Relaxed point defects in ReRh (Pnma)

Each is one defect in a periodic cell, named by the atoms that it adds and removes. Nearby atoms may have rearranged, and its site needn't be the most stable one. Unless it was free, the lattice is the bulk crystal's, which may come from another functional.

One Re vacancy (Re31Rh32), relaxed in r2SCAN:
63
Lattice="0 8.6839 5.5144 0 8.6839 -5.5144 -9.3792 0 -5.5144" pbc="T T T"
Rh -8.586 7.6 -9.661
Rh -6.226 7.588 -8.27
Re -7.823 9.769 -8.295
Re -8.58 3.258 -6.918
Re -8.585 7.602 -6.912
Re -3.89 7.597 -6.874
Rh -5.478 9.769 -6.89
Re -8.585 11.936 -6.912
Re -6.207 3.225 -5.529
Rh -7.833 5.424 -5.531
Re -6.224 7.589 -5.529
Rh -1.543 7.592 -5.501
Rh -7.838 9.769 -5.53
Re -3.153 9.769 -5.502
Re -6.224 11.95 -5.529
Rh -7.833 14.114 -5.531
Rh -3.912 3.25 -4.151
Re -5.487 5.424 -4.155
Re -5.496 9.769 -4.152
Re -5.487 14.115 -4.155
Rh -8.586 3.255 -4.147
Rh -8.586 7.586 -4.147
Rh -3.914 7.6 -4.136
Re -0.8 9.769 -4.126
Rh -3.914 11.939 -4.136
Rh -8.586 11.953 -4.147
Re -1.551 3.245 -2.762
Rh -6.226 3.267 -2.756
Re -7.847 5.426 -2.774
Rh -6.236 7.604 -2.771
Re -7.876 9.769 -2.794
Rh -3.157 9.769 -2.75
Rh -6.236 11.935 -2.771
Re -7.847 14.113 -2.774
Rh -3.152 5.454 -2.743
Re -1.537 7.623 -2.734
Re -1.537 11.916 -2.734
Rh -3.152 14.085 -2.743
Re -3.89 3.258 -1.359
Rh -0.786 5.423 -1.371
Rh -5.467 5.451 -1.386
Re -8.58 7.597 -1.404
Rh -5.458 9.769 -1.373
Rh -0.801 9.769 -1.356
Rh -5.467 14.088 -1.386
Rh -0.786 14.116 -1.371
Re -3.865 7.602 -1.326
Re -3.865 11.937 -1.326
Rh -1.543 3.263 0.014
Re -3.154 5.444 0.014
Re -6.207 7.63 -0.015
Rh -1.555 7.579 0.023
Rh -7.845 9.769 -0.018
Rh -1.555 11.96 0.023
Re -3.154 14.095 0.014
Re -0.805 5.424 1.404
Rh -3.912 7.604 1.363
Re -5.491 9.769 1.374
Re -0.804 9.769 1.39
Re -0.805 14.115 1.404
Re -1.551 7.61 2.753
Rh -3.148 9.769 2.79
Rh -0.784 9.769 4.155

One Rh vacancy (Re32Rh31), relaxed in r2SCAN:
63
Lattice="0 8.6839 5.5144 0 8.6839 -5.5144 -9.3792 0 -5.5144" pbc="T T T"
Rh -8.594 7.605 -9.662
Rh -6.232 7.595 -8.287
Re -7.839 9.769 -8.283
Re -8.62 3.235 -6.923
Re -8.573 7.592 -6.914
Re -3.869 7.615 -6.876
Rh -5.479 9.769 -6.906
Re -8.573 11.947 -6.914
Re -6.223 3.256 -5.525
Rh -7.84 5.42 -5.529
Re -6.22 7.6 -5.527
Rh -1.523 7.614 -5.528
Rh -7.832 9.769 -5.53
Re -3.137 9.769 -5.514
Re -6.22 11.939 -5.527
Rh -7.84 14.119 -5.529
Re -5.495 5.432 -4.152
Rh -8.588 7.583 -4.156
Re -5.485 9.769 -4.152
Rh -8.588 11.956 -4.156
Re -5.495 14.107 -4.152
Rh -8.594 3.25 -4.148
Rh -3.907 3.258 -4.134
Rh -3.898 7.594 -4.124
Re -0.797 9.769 -4.136
Rh -3.898 11.944 -4.124
Rh -6.232 3.26 -2.773
Re -7.849 5.435 -2.762
Rh -6.235 7.605 -2.769
Rh -6.235 11.934 -2.769
Re -7.849 14.104 -2.762
Re -1.497 3.223 -2.722
Rh -3.147 5.418 -2.744
Re -1.536 7.598 -2.745
Re -7.921 9.769 -2.746
Rh -3.15 9.769 -2.743
Re -1.536 11.941 -2.745
Rh -3.147 14.12 -2.744
Re -3.869 3.24 -1.361
Rh -5.477 5.425 -1.387
Rh -0.791 5.432 -1.367
Re -8.62 7.62 -1.409
Re -3.887 7.591 -1.361
Rh -5.477 9.769 -1.381
Rh -0.781 9.769 -1.384
Re -3.887 11.948 -1.361
Rh -5.477 14.114 -1.387
Rh -0.791 14.106 -1.367
Rh -1.523 3.241 -0.014
Re -3.152 5.424 0.013
Re -6.223 7.599 -0.01
Rh -1.543 7.606 0.005
Rh -7.839 9.769 -0.01
Re -3.157 9.769 0.009
Rh -1.543 11.933 0.005
Re -3.152 14.114 0.013
Re -0.807 5.437 1.4
Rh -3.907 7.597 1.38
Re -5.493 9.769 1.363
Re -0.791 9.769 1.421
Re -0.807 14.102 1.4
Re -1.497 7.632 2.793
Rh -3.151 9.769 2.766
